Relaxed crystal structures

Li3Pt2In3 (P-4m2), relaxed in r2SCAN:
{"group": "P-4m2", "cell": {"a": 4.546, "c": 6.485}, "sites": [["Li", "1a", 0, 0, 0], ["Li", "2g", 0, 0.5, 0.7689], ["Pt", "2g", 0, 0.5, 0.2516], ["In", "1b", 0.5, 0.5, 0], ["In", "1c", 0.5, 0.5, 0.5], ["In", "1d", 0, 0, 0.5]]}

Pd3Pt2In3 (Cmmm), relaxed in r2SCAN:
{"group": "Cmmm", "cell": {"a": 8.362, "b": 7.676, "c": 4.191}, "sites": [["In", "2a", 0, 0, 0], ["In", "4h", 0.2828, 0, 0.5], ["Pd", "2b", 0.5, 0, 0], ["Pd", "4e", 0.25, 0.25, 0], ["Pt", "4j", 0, 0.2248, 0.5]]}

Pt3Cu2In3 (Cmcm), relaxed in r2SCAN:
{"group": "Cmcm", "cell": {"a": 12.797, "b": 7.477, "c": 5.58}, "sites": [["Pt", "4a", 0, 0, 0], ["Pt", "8e", 0.322, 0, 0], ["In", "4c", 0, 0.3821, 0.25], ["In", "8g", 0.3493, 0.3149, 0.25], ["Cu", "8g", 0.3397, 0.6693, 0.25]]}

In3Sn3Sb2 (P-4m2), relaxed in r2SCAN:
{"group": "P-4m2", "cell": {"a": 4.583, "c": 13.469}, "sites": [["In", "1a", 0, 0, 0], ["Sb", "2g", 0, 0.5, 0.1245], ["In", "2f", 0.5, 0.5, 0.248], ["Sn", "2g", 0, 0.5, 0.6239], ["Sn", "1d", 0, 0, 0.5]]}

Li2In3Sn3 (Imm2), relaxed in r2SCAN:
{"group": "Imm2", "cell": {"a": 4.717, "b": 14.159, "c": 6.638}, "sites": [["In", "2a", 0, 0, 0], ["In", "4d", 0, 0.3292, 0.0162], ["Sn", "2b", 0, 0.5, 0.245], ["Sn", "4d", 0, 0.1604, 0.2689], ["Li", "4d", 0, 0.3358, 0.5104]]}

Li2In3Ge3 (Imm2), relaxed in r2SCAN:
{"group": "Imm2", "cell": {"a": 4.42, "b": 13.294, "c": 6.261}, "sites": [["In", "2a", 0, 0, 0], ["In", "4d", 0, 0.3357, 0.0047], ["Ge", "2b", 0, 0.5, 0.2493], ["Ge", "4d", 0, 0.1649, 0.2542], ["Li", "4d", 0, 0.3337, 0.5024]]}

Li2In3Ge3 (Imm2), relaxed in PBEsol:
{"group": "Imm2", "cell": {"a": 4.404, "b": 13.214, "c": 6.235}, "sites": [["In", "2a", 0, 0, 0], ["In", "4d", 0, 0.3341, 0.0085], ["Ge", "2b", 0, 0.5, 0.2493], ["Ge", "4d", 0, 0.1636, 0.2592], ["Li", "4d", 0, 0.3342, 0.5064]]}

Li2In3Ge3 (P3m1), relaxed in r2SCAN:
{"group": "P3m1", "cell": {"a": 4.422, "c": 10.875}, "sites": [["Ge", "1a", 0, 0, 0], ["Ge", "1c", "2/3", "1/3", 0.3289], ["Ge", "1b", "1/3", "2/3", 0.6695], ["In", "1a", 0, 0, 0.2425], ["In", "1c", "2/3", "1/3", 0.58], ["In", "1b", "1/3", "2/3", 0.9256], ["Li", "1a", 0, 0, 0.7552], ["Li", "1b", "1/3", "2/3", 0.4141]]}

Li2In3Ge3 (I-4m2), relaxed in PBEsol:
{"group": "I-4m2", "cell": {"a": 4.407, "c": 18.699}, "sites": [["In", "2a", 0, 0, 0], ["In", "4e", 0, 0, 0.3367], ["Ge", "4f", 0, 0.5, 0.0804], ["Ge", "2d", 0, 0.5, 0.75], ["Li", "4e", 0, 0, 0.1654]]}

Li2In3Ge3 (P63cm), relaxed in PBEsol:
{"group": "P6_3cm", "cell": {"a": 7.584, "c": 7.185}, "sites": [["In", "6c", 0.3169, 0, 0], ["Ge", "6c", 0.3415, 0, 0.3772], ["Li", "4b", "1/3", "2/3", 0.2115]]}

Li2In3Ge3 (P-3m1), relaxed in PBEsol:
{"group": "P-3m1", "cell": {"a": 4.411, "c": 21.573}, "sites": [["Ge", "2c", 0, 0, 0.0555], ["In", "2d", "1/3", "2/3", 0.0945], ["Ge", "2d", "1/3", "2/3", 0.2219], ["In", "2d", "1/3", "2/3", 0.733], ["Ge", "2d", "1/3", "2/3", 0.6067], ["In", "2c", 0, 0, 0.4347], ["Li", "2c", 0, 0, 0.1794], ["Li", "2d", "1/3", "2/3", 0.3498]]}

Li2In3Ge3 (R-3m), relaxed in r2SCAN:
{"group": "R-3m", "cell": {"a": 4.518, "c": 62.047}, "sites": [["Ge", "6c", 0, 0, 0.0195], ["In", "6c", 0, 0, 0.3648], ["Ge", "6c", 0, 0, 0.4104], ["In", "6c", 0, 0, 0.2422], ["Ge", "6c", 0, 0, 0.1963], ["In", "6c", 0, 0, 0.1489], ["Li", "6c", 0, 0, 0.0615], ["Li", "6c", 0, 0, 0.4538]]}

Li2In3Ge3 (P-6m2), relaxed in r2SCAN:
{"group": "P-6m2", "cell": {"a": 4.423, "c": 21.766}, "sites": [["Ge", "2g", 0, 0, 0.0552], ["In", "2h", "1/3", "2/3", 0.0951], ["Ge", "2h", "1/3", "2/3", 0.2216], ["In", "2i", "2/3", "1/3", 0.2665], ["Ge", "2i", "2/3", "1/3", 0.3921], ["In", "2g", 0, 0, 0.4344], ["Li", "2g", 0, 0, 0.1793], ["Li", "2h", "1/3", "2/3", 0.3493]]}

Na2In3Ge3 (P63cm), relaxed in r2SCAN:
{"group": "P6_3cm", "cell": {"a": 7.861, "c": 7.278}, "sites": [["In", "6c", 0.3066, 0, 0], ["Ge", "6c", 0.3407, 0, 0.3836], ["Na", "4b", "1/3", "2/3", 0.1913]]}

Li2In3Sn3 (I-4m2), relaxed in r2SCAN:
{"group": "I-4m2", "cell": {"a": 4.713, "c": 20.042}, "sites": [["In", "2a", 0, 0, 0], ["In", "4e", 0, 0, 0.336], ["Sn", "4f", 0, 0.5, 0.0794], ["Sn", "2d", 0, 0.5, 0.75], ["Li", "4e", 0, 0, 0.164]]}

Li2In3Sn3 (P-3m1), relaxed in r2SCAN:
{"group": "P-3m1", "cell": {"a": 4.715, "c": 23.17}, "sites": [["Sn", "2c", 0, 0, 0.06], ["In", "2d", "1/3", "2/3", 0.1004], ["Sn", "2d", "1/3", "2/3", 0.2267], ["In", "2d", "1/3", "2/3", 0.7278], ["Sn", "2d", "1/3", "2/3", 0.6019], ["In", "2c", 0, 0, 0.4386], ["Li", "2c", 0, 0, 0.1829], ["Li", "2d", "1/3", "2/3", 0.3532]]}

Li2In3Sn3 (R-3m), relaxed in r2SCAN:
{"group": "R-3m", "cell": {"a": 4.796, "c": 66.609}, "sites": [["Sn", "6c", 0, 0, 0.0209], ["In", "6c", 0, 0, 0.3669], ["Sn", "6c", 0, 0, 0.4115], ["In", "6c", 0, 0, 0.2407], ["Sn", "6c", 0, 0, 0.1959], ["In", "6c", 0, 0, 0.1494], ["Li", "6c", 0, 0, 0.063], ["Li", "6c", 0, 0, 0.4549]]}
